Relaxed structures from a DFT study of a free-standing (-111) film of 5 cation layers cut from monoclinic (P21/c) Hf0.5Zr0.5O2; Hf and Zr in alternate planes, bare

They can include metastable forms, forms that only their symmetry keeps from distorting, and reference structures, such as a clean host or a free molecule. Many lattices were held, and may come from another functional. Learned potentials proposed many of the starting structures, and made any amorphous part.

A film (10 Hf, 40 O and 10 Zr atoms), relaxed in r2SCAN+rVV10:
60
Lattice="6.7262 0 0 3.2387 6.5365 0 0 0 29.1" pbc="T T F"
O 8.497 4.359 7.006
O 5.553 3.51 7.451
O 0.266 0.18 7.556
O 3.399 2.321 7.871
Zr 3.531 4.455 7.871
Hf 5.387 1.564 8.17
O 7.272 6.499 8.2
Zr 2.074 0.857 8.433
Hf 7.136 4.449 8.455
O 7.336 2.31 8.949
O 5.159 5.408 9.149
O 2.353 4.527 9.495
O 5.123 1.868 10.124
O 2.368 1.141 10.514
O 6.884 4.252 10.73
Zr 7.104 2.067 11.056
O 0.192 0.009 11.159
Hf 5.376 5.625 11.281
Zr 8.846 4.996 11.478
O 4.086 4.075 11.616
Hf 3.855 2.057 11.753
O 7.328 6.415 12.048
O 1.9 2.96 12.272
O 5.785 2.157 12.621
O 5.148 6.062 13.294
O 9.089 5.259 13.689
O 3.618 1.846 13.887
Zr 7.093 6.174 14.207
O 6.915 4.129 14.313
Hf 2.126 3.253 14.46
Zr 5.604 2.581 14.628
O 0.835 1.685 14.75
Hf 3.868 6.194 14.883
O 4.091 4.002 15.199
O 5.381 0.573 15.418
O 5.792 6.278 15.781
O 1.921 3.628 16.464
O 5.844 2.871 16.836
O 3.618 5.964 17.034
Zr 3.869 3.772 17.338
O 3.668 1.74 17.458
Hf 5.612 0.835 17.603
Zr 2.347 0.213 17.804
O 7.554 5.8 17.889
Hf 7.354 3.76 18.045
O 0.82 1.589 18.357
O 5.376 4.686 18.592
O 2.58 3.952 18.969
O 5.351 1.229 19.591
O 2.576 0.41 19.941
O 7.105 3.522 20.151
Hf 5.649 4.959 20.641
Zr 7.282 1.363 20.685
Zr 2.344 4.247 20.946
O 3.732 5.828 20.955
O 4.352 3.447 21.148
Hf 4.156 1.339 21.183
O 7.405 5.668 21.552
O 2.196 2.294 21.664
O 5.919 1.428 22.094
